Relaxed surfaces of Co2TaSbO6 (P-3)

Miller indices refer to the conventional cell with roughly a = 5.2 Å, c = 11.4 Å. A slab's termination, or an adsorbate's site, needn't be the most stable one. Unless it was free, the lattice is the bulk crystal's, which may come from another functional.

A (0001) slab (4 Co, 12 O, 2 Sb and 2 Ta atoms), relaxed in r2SCAN+rVV10+U:
20
Lattice="5.1427 0 0 -2.5713 4.4537 0 0 0 23.7303" pbc="T T F"
Sb 0.002 2.971 7.453
O -0.743 1.442 8.426
O 1.7 3.09 8.425
O -0.949 4.381 8.425
Co 2.574 1.486 9.327
Ta 0.002 0.001 9.756
O 3.479 0.115 10.688
O 0.933 1.387 10.688
O 3.308 2.956 10.688
Co 0.001 2.97 11.598
Co 2.571 1.484 12.144
O -0.736 1.498 13.054
O 1.639 3.068 13.054
O -0.908 4.34 13.054
Ta 5.142 0 13.986
Co -0.002 2.968 14.415
O 3.521 0.073 15.317
O 0.873 1.364 15.317
O 3.315 3.012 15.317
Sb 2.57 1.483 16.289
